Relaxed structures from a DFT study of SiI4 adsorbed on Si-terminated tetragonal MoSi2(112)

They can include metastable forms and reference structures, such as a clean host or a free molecule. Learned potentials proposed many of the starting structures, and made any amorphous part.

A slab (I4Mo24Si61), relaxed in rev-vdW-DF2 with the first 48 atoms held:
89
Lattice="12.8556 0 0 -3.222 9.6417 0 0 0 27.5" pbc="T T F"
Si 3.178 3.18 6
Si 9.606 3.18 6
Si -0.039 6.394 6
Si 6.389 6.394 6
Si 3.172 9.608 6
Si 9.6 9.608 6
Si 5.609 2.397 6.673
Si 12.036 2.397 6.673
Si 2.392 5.611 6.673
Si 8.82 5.611 6.673
Si -0.825 8.825 6.673
Si 5.603 8.825 6.673
Mo 1.581 1.583 7.321
Mo 8.009 1.583 7.321
Mo 4.793 4.797 7.321
Mo 11.22 4.797 7.321
Mo 1.576 8.011 7.321
Mo 8.004 8.011 7.321
Si 3.982 0.769 7.968
Si 10.41 0.769 7.968
Si 0.765 3.983 7.968
Si 7.193 3.983 7.968
Si 3.977 7.197 7.968
Si 10.404 7.197 7.968
Si 3.196 3.199 8.641
Si 9.624 3.199 8.641
Si -0.02 6.413 8.641
Si 6.407 6.413 8.641
Si 3.191 9.627 8.641
Si 9.619 9.627 8.641
Mo 5.597 2.385 9.289
Mo 12.024 2.385 9.289
Mo 2.38 5.599 9.289
Mo 8.808 5.599 9.289
Mo -0.836 8.813 9.289
Mo 5.591 8.813 9.289
Si 1.57 1.571 9.937
Si 7.997 1.571 9.937
Si 4.781 4.785 9.937
Si 11.209 4.785 9.937
Si 1.564 7.999 9.937
Si 7.992 7.999 9.937
Si 4 0.787 10.609
Si 10.428 0.787 10.609
Si 0.784 4.001 10.609
Si 7.212 4.001 10.609
Si 3.995 7.215 10.609
Si 10.423 7.215 10.609
Mo 3.189 3.197 11.266
Mo 9.616 3.193 11.261
Mo -0.029 6.405 11.261
Mo 6.408 6.4 11.262
Mo 3.189 9.62 11.266
Mo 9.617 9.616 11.258
Si 5.614 2.399 11.842
Si 12.041 2.402 11.843
Si 2.387 5.619 11.834
Si 8.814 5.614 11.844
Si -0.825 8.832 11.841
Si 5.598 8.834 11.838
Si 1.593 1.564 12.746
Si 8.019 1.558 12.741
Si 4.798 4.789 12.723
Si 11.228 4.782 12.721
Si 1.58 8.007 12.741
Si 8.012 8.004 12.732
Mo 4.017 0.797 13.149
Mo 4.011 7.22 13.131
Mo 10.45 0.796 13.153
Mo 0.802 4.019 13.174
Mo 7.229 4.015 13.182
Mo -2.417 7.228 13.167
Si -0.007 6.365 13.848
Si 3.205 3.145 13.863
Si 9.639 3.133 13.862
Si 6.397 6.362 13.854
Si 3.188 9.528 13.925
Si 9.643 9.569 13.858
Si -0.643 2.315 14.303
Si 5.774 2.292 14.296
Si 9.023 5.522 14.305
Si 2.616 5.519 14.366
Si -0.619 8.723 14.406
Si 5.801 8.712 14.365
Si 2.787 8.539 16.827
I 5.602 8.692 17.001
I -0.522 8.787 16.953
I 2.56 5.787 17.055
I 2.59 9.116 19.306

A slab (I4Mo24Si61), relaxed in rev-vdW-DF2 with the first 48 atoms held:
89
Lattice="12.8556 0 0 -3.222 9.6417 0 0 0 27.5" pbc="T T F"
Si 3.178 3.18 6
Si 9.606 3.18 6
Si -0.039 6.394 6
Si 6.389 6.394 6
Si 3.172 9.608 6
Si 9.6 9.608 6
Si 5.609 2.397 6.673
Si 12.036 2.397 6.673
Si 2.392 5.611 6.673
Si 8.82 5.611 6.673
Si -0.825 8.825 6.673
Si 5.603 8.825 6.673
Mo 1.581 1.583 7.321
Mo 8.009 1.583 7.321
Mo 4.793 4.797 7.321
Mo 11.22 4.797 7.321
Mo 1.576 8.011 7.321
Mo 8.004 8.011 7.321
Si 3.982 0.769 7.968
Si 10.41 0.769 7.968
Si 0.765 3.983 7.968
Si 7.193 3.983 7.968
Si 3.977 7.197 7.968
Si 10.404 7.197 7.968
Si 3.196 3.199 8.641
Si 9.624 3.199 8.641
Si -0.02 6.413 8.641
Si 6.407 6.413 8.641
Si 3.191 9.627 8.641
Si 9.619 9.627 8.641
Mo 5.597 2.385 9.289
Mo 12.024 2.385 9.289
Mo 2.38 5.599 9.289
Mo 8.808 5.599 9.289
Mo -0.836 8.813 9.289
Mo 5.591 8.813 9.289
Si 1.57 1.571 9.937
Si 7.997 1.571 9.937
Si 4.781 4.785 9.937
Si 11.209 4.785 9.937
Si 1.564 7.999 9.937
Si 7.992 7.999 9.937
Si 4 0.787 10.609
Si 10.428 0.787 10.609
Si 0.784 4.001 10.609
Si 7.212 4.001 10.609
Si 3.995 7.215 10.609
Si 10.423 7.215 10.609
Mo 3.188 3.191 11.261
Mo 9.624 3.187 11.262
Mo -0.022 6.402 11.258
Mo 6.405 6.407 11.267
Mo 3.183 9.625 11.266
Mo 9.61 9.621 11.262
Si 5.604 2.405 11.835
Si 12.03 2.4 11.844
Si 2.391 5.617 11.841
Si 8.816 5.621 11.838
Si -0.821 8.831 11.843
Si 5.608 8.826 11.842
Si 1.589 1.567 12.722
Si 8.015 1.575 12.721
Si 4.797 4.792 12.741
Si 11.228 4.79 12.732
Si 1.588 7.992 12.744
Si 8.014 7.986 12.74
Mo 7.229 4.006 13.13
Mo 4.019 0.806 13.175
Mo 10.445 0.801 13.182
Mo 0.8 4.014 13.167
Mo -2.41 7.224 13.153
Mo 4.012 7.224 13.15
Si 3.209 3.15 13.848
Si 9.614 3.148 13.855
Si 6.404 6.312 13.927
Si 0.004 6.353 13.859
Si 3.199 9.571 13.864
Si 9.633 9.559 13.863
Si -0.614 2.306 14.305
Si -0.64 8.736 14.302
Si 5.771 8.716 14.296
Si 5.838 2.303 14.366
Si 2.601 5.504 14.405
Si 9.017 5.499 14.364
Si 6.005 5.328 16.821
I 8.815 5.483 17.001
I 2.699 5.571 16.953
I 5.79 2.575 17.056
I 5.807 5.91 19.299

A slab (I4Mo24Si61), relaxed in rev-vdW-DF2 with the first 48 atoms held:
89
Lattice="12.8556 0 0 -3.222 9.6417 0 0 0 27.5" pbc="T T F"
Si 3.178 3.18 6
Si 9.606 3.18 6
Si -0.039 6.394 6
Si 6.389 6.394 6
Si 3.172 9.608 6
Si 9.6 9.608 6
Si 5.609 2.397 6.673
Si 12.036 2.397 6.673
Si 2.392 5.611 6.673
Si 8.82 5.611 6.673
Si -0.825 8.825 6.673
Si 5.603 8.825 6.673
Mo 1.581 1.583 7.321
Mo 8.009 1.583 7.321
Mo 4.793 4.797 7.321
Mo 11.22 4.797 7.321
Mo 1.576 8.011 7.321
Mo 8.004 8.011 7.321
Si 3.982 0.769 7.968
Si 10.41 0.769 7.968
Si 0.765 3.983 7.968
Si 7.193 3.983 7.968
Si 3.977 7.197 7.968
Si 10.404 7.197 7.968
Si 3.196 3.199 8.641
Si 9.624 3.199 8.641
Si -0.02 6.413 8.641
Si 6.407 6.413 8.641
Si 3.191 9.627 8.641
Si 9.619 9.627 8.641
Mo 5.597 2.385 9.289
Mo 12.024 2.385 9.289
Mo 2.38 5.599 9.289
Mo 8.808 5.599 9.289
Mo -0.836 8.813 9.289
Mo 5.591 8.813 9.289
Si 1.57 1.571 9.937
Si 7.997 1.571 9.937
Si 4.781 4.785 9.937
Si 11.209 4.785 9.937
Si 1.564 7.999 9.937
Si 7.992 7.999 9.937
Si 4 0.787 10.609
Si 10.428 0.787 10.609
Si 0.784 4.001 10.609
Si 7.212 4.001 10.609
Si 3.995 7.215 10.609
Si 10.423 7.215 10.609
Mo 3.189 3.197 11.266
Mo 9.615 3.194 11.262
Mo -0.029 6.405 11.261
Mo 6.408 6.401 11.261
Mo 3.189 9.621 11.267
Mo 9.617 9.616 11.259
Si 5.612 2.4 11.842
Si 12.041 2.402 11.844
Si 2.387 5.619 11.835
Si 8.814 5.614 11.844
Si -0.826 8.832 11.84
Si 5.6 8.834 11.838
Si 1.593 1.564 12.746
Si 8.02 1.558 12.737
Si 4.799 4.788 12.722
Si 11.228 4.781 12.721
Si 1.581 8.005 12.739
Si 8.011 8.004 12.735
Mo 4.012 7.22 13.13
Mo 4.019 0.797 13.15
Mo 10.45 0.796 13.153
Mo 0.802 4.019 13.174
Mo 7.229 4.015 13.182
Mo -2.417 7.229 13.167
Si -0.007 6.362 13.847
Si 3.205 3.142 13.863
Si 9.639 3.132 13.863
Si 6.396 6.363 13.855
Si 3.189 9.525 13.923
Si 9.643 9.568 13.861
Si -0.64 2.312 14.303
Si 5.785 2.282 14.295
Si 9.025 5.521 14.305
Si 2.625 5.512 14.367
Si -0.61 8.714 14.402
Si 5.798 8.716 14.369
Si 2.759 8.535 16.834
I 5.594 8.703 16.997
I -0.499 8.773 16.955
I 2.576 5.779 17.056
I 2.593 9.101 19.316

A slab (I4Mo24Si61), relaxed in rev-vdW-DF2 with the first 48 atoms held:
89
Lattice="12.8556 0 0 -3.222 9.6417 0 0 0 27.5" pbc="T T F"
Si 3.178 3.18 6
Si 9.606 3.18 6
Si -0.039 6.394 6
Si 6.389 6.394 6
Si 3.172 9.608 6
Si 9.6 9.608 6
Si 5.609 2.397 6.673
Si 12.036 2.397 6.673
Si 2.392 5.611 6.673
Si 8.82 5.611 6.673
Si -0.825 8.825 6.673
Si 5.603 8.825 6.673
Mo 1.581 1.583 7.321
Mo 8.009 1.583 7.321
Mo 4.793 4.797 7.321
Mo 11.22 4.797 7.321
Mo 1.576 8.011 7.321
Mo 8.004 8.011 7.321
Si 3.982 0.769 7.968
Si 10.41 0.769 7.968
Si 0.765 3.983 7.968
Si 7.193 3.983 7.968
Si 3.977 7.197 7.968
Si 10.404 7.197 7.968
Si 3.196 3.199 8.641
Si 9.624 3.199 8.641
Si -0.02 6.413 8.641
Si 6.407 6.413 8.641
Si 3.191 9.627 8.641
Si 9.619 9.627 8.641
Mo 5.597 2.385 9.289
Mo 12.024 2.385 9.289
Mo 2.38 5.599 9.289
Mo 8.808 5.599 9.289
Mo -0.836 8.813 9.289
Mo 5.591 8.813 9.289
Si 1.57 1.571 9.937
Si 7.997 1.571 9.937
Si 4.781 4.785 9.937
Si 11.209 4.785 9.937
Si 1.564 7.999 9.937
Si 7.992 7.999 9.937
Si 4 0.787 10.609
Si 10.428 0.787 10.609
Si 0.784 4.001 10.609
Si 7.212 4.001 10.609
Si 3.995 7.215 10.609
Si 10.423 7.215 10.609
Mo 3.188 3.191 11.261
Mo 9.624 3.187 11.262
Mo -0.022 6.402 11.259
Mo 6.405 6.407 11.267
Mo 3.183 9.625 11.266
Mo 9.61 9.621 11.261
Si 5.604 2.405 11.835
Si 12.03 2.4 11.844
Si 2.391 5.618 11.841
Si 8.816 5.62 11.838
Si -0.821 8.831 11.844
Si 5.608 8.827 11.842
Si 1.589 1.568 12.721
Si 8.015 1.575 12.722
Si 4.798 4.792 12.74
Si 11.228 4.79 12.733
Si 1.588 7.992 12.745
Si 8.014 7.986 12.74
Mo 7.228 4.006 13.13
Mo 4.019 0.805 13.174
Mo 10.446 0.801 13.182
Mo 0.8 4.014 13.167
Mo -2.411 7.224 13.153
Mo 4.013 7.225 13.15
Si 3.21 3.15 13.847
Si 9.613 3.148 13.855
Si 6.404 6.312 13.925
Si 0.004 6.354 13.86
Si 3.199 9.572 13.864
Si 9.634 9.56 13.863
Si -0.614 2.307 14.305
Si -0.644 8.738 14.303
Si 5.772 8.716 14.295
Si 5.836 2.304 14.366
Si 2.601 5.506 14.402
Si 9.015 5.5 14.367
Si 5.987 5.325 16.826
I 8.812 5.488 16.998
I 2.712 5.568 16.953
I 5.788 2.571 17.055
I 5.81 5.898 19.308

A slab (I4Mo24Si61), relaxed in rev-vdW-DF2 with the first 48 atoms held:
89
Lattice="12.8556 0 0 -3.222 9.6417 0 0 0 27.5" pbc="T T F"
Si 3.178 3.18 6
Si 9.606 3.18 6
Si -0.039 6.394 6
Si 6.389 6.394 6
Si 3.172 9.608 6
Si 9.6 9.608 6
Si 5.609 2.397 6.673
Si 12.036 2.397 6.673
Si 2.392 5.611 6.673
Si 8.82 5.611 6.673
Si -0.825 8.825 6.673
Si 5.603 8.825 6.673
Mo 1.581 1.583 7.321
Mo 8.009 1.583 7.321
Mo 4.793 4.797 7.321
Mo 11.22 4.797 7.321
Mo 1.576 8.011 7.321
Mo 8.004 8.011 7.321
Si 3.982 0.769 7.968
Si 10.41 0.769 7.968
Si 0.765 3.983 7.968
Si 7.193 3.983 7.968
Si 3.977 7.197 7.968
Si 10.404 7.197 7.968
Si 3.196 3.199 8.641
Si 9.624 3.199 8.641
Si -0.02 6.413 8.641
Si 6.407 6.413 8.641
Si 3.191 9.627 8.641
Si 9.619 9.627 8.641
Mo 5.597 2.385 9.289
Mo 12.024 2.385 9.289
Mo 2.38 5.599 9.289
Mo 8.808 5.599 9.289
Mo -0.836 8.813 9.289
Mo 5.591 8.813 9.289
Si 1.57 1.571 9.937
Si 7.997 1.571 9.937
Si 4.781 4.785 9.937
Si 11.209 4.785 9.937
Si 1.564 7.999 9.937
Si 7.992 7.999 9.937
Si 4 0.787 10.609
Si 10.428 0.787 10.609
Si 0.784 4.001 10.609
Si 7.212 4.001 10.609
Si 3.995 7.215 10.609
Si 10.423 7.215 10.609
Mo 3.187 3.201 11.263
Mo 9.62 3.193 11.257
Mo -0.028 6.404 11.263
Mo 6.4 6.407 11.263
Mo 3.192 9.616 11.268
Mo 9.615 9.615 11.26
Si 5.624 2.396 11.832
Si 12.039 2.404 11.841
Si 2.392 5.613 11.844
Si 8.821 5.614 11.843
Si -0.825 8.829 11.834
Si 5.597 8.833 11.836
Si 1.589 1.571 12.743
Si 4.798 4.791 12.727
Si 11.224 4.787 12.725
Si 1.574 8.013 12.735
Si 8.005 8.01 12.738
Si 8.002 1.564 12.784
Mo 4.01 0.797 13.124
Mo 10.445 0.797 13.152
Mo 0.805 4.019 13.183
Mo 7.228 4.016 13.163
Mo -2.417 7.231 13.171
Mo 4.01 7.224 13.164
Si 3.205 3.155 13.86
Si 9.627 3.155 13.855
Si -0.029 6.399 13.853
Si 6.406 6.387 13.855
Si 3.154 9.577 13.917
Si 9.634 9.587 13.859
Si -0.705 2.347 14.306
Si 2.49 5.62 14.315
Si 8.945 5.569 14.307
Si 5.667 2.404 14.357
Si -0.69 8.815 14.388
Si 5.736 8.779 14.382
Si 2.582 9.175 16.811
I -0.487 8.874 16.956
I 5.519 8.929 16.973
I 5.718 2.238 17.077
I 2.518 8.522 19.291
